Tetragonal RbNaPo from first principles

This crystal was built from CsNaPo (P4/nmm; itself a constructed crystal) by replacing Cs by Rb.

Structure relaxed by HSE06 in the program VASP. Also run on that structure: r2SCAN+SOC (VASP). Relaxed separately: r2SCAN (VASP) and the machine-learned potential PET-MAD-S 1.6.

Computing times, on virtual CPUs of a shared AMD EPYC server
Method | k-points | One run
HSE06 (VASP) | 3×3×2 | 9.6 min on 2 CPUs
r2SCAN (VASP) | 5×5×3 | 3.8 min on 1 CPU
r2SCAN+SOC (VASP) | 5×5×3 | 8.4 min on 4 CPUs
mBEEF (VASP) | 5×5×3 | 4.1 min on 1 CPU
Hartree-Fock (VASP) | 3×3×2 | 5.9 min on 2 CPUs
HSE06+BSE (VASP) | 6×6×3 | 34 min on 16 CPUs
PET-MAD-S 1.6 | n/a | under 1 s on 1 CPU
One run is the wall time to compute the 6-atom cell from scratch, at fixed geometry with those k-points, plus any analysis of its bands, orbitals and charges, which differs between methods. Semilocal runs correct the energies, forces and stresses of HSE06 (VASP) for a coarse k-mesh, and a single run's time leaves them out. The time of a method with +BSE in its name includes its semilocal bands and screening, but not the run whose gap it borrows.

Spin-orbit coupling splits the 6p bands of Po by 2 eV or more, so the gaps, masses and densities of states of a method without it are rough. Optical values are for the mean permittivity over polarisations, from direct transitions, broadened by 0.1 eV or more, and lack excitons, local fields and phonons. They have a k-mesh of their own (12×12×8), which can leave them a few per cent off. For HSE06 they come from its own bands, often on a coarser mesh. The onset of absorption is not the band gap. In tests on known crystals, it was typically 23% too low in PBEsol and 8% too low in r2SCAN, but 9% too high with the hybrid HSE06. In tests on transparent crystals, the index at 589 nm was typically 11% too high in PBEsol and 6% too high in r2SCAN, and 3 or 4% off with the hybrid HSE06. In tests on known crystals, the index and extinction at 193 nm were typically 0.1 off, and at times 0.6. A method whose gap is too narrow can find absorption in a crystal that is really transparent at that wavelength. The HSE06 k-mesh is coarse, which can put its gap about 0.05 eV off.

The crystal is tetragonal (P4/nmm). Its primitive cell in POSCAR format:
RbNaPo
1.0
5.2982 0 0
0 5.2982 0
0 0 8.6216
Na Rb Po
2 2 2
Direct
0 0 0
0.5 0.5 0
0.5 0 0.3437
0 0.5 0.6563
0.5 0 0.7847
0 0.5 0.2153

Property | HSE06 | r2SCAN | r2SCAN+SOC | PET-MAD-S 1.6
Band gap (eV) | 1.93 | 1.81 | 1.18 | n/a
Formation energy (eV/atom) | −1.009 | −1.085 | n/a | −1.090
Volume per atom (Å³) | 40.34 | 39.96 | n/a | 39.38
Onset of strong absorption (10 per μm), in eV | 3.15 | 3.02 | n/a | n/a
Reflectance at 589 nm (%) | 18.2 | 17.8 | n/a | n/a
Refractive index at 589 nm | 2.49 | 2.45 | n/a | n/a
Extinction coefficient at 193 nm | 1.54 | 1.55 | n/a | n/a

In HSE06 the gap is nearly direct; the valence edge is mainly Po p; the conduction edge is mainly Po s, Na s and Rb s. Hartree-Fock typically makes a semiconductor's gap 5.9 eV too wide. Hartree-Fock in the program VASP disagrees on the band gap, giving 7.05 eV.

At 0 K, PBEsol in the program VASP finds no imaginary vibration at the zone centre.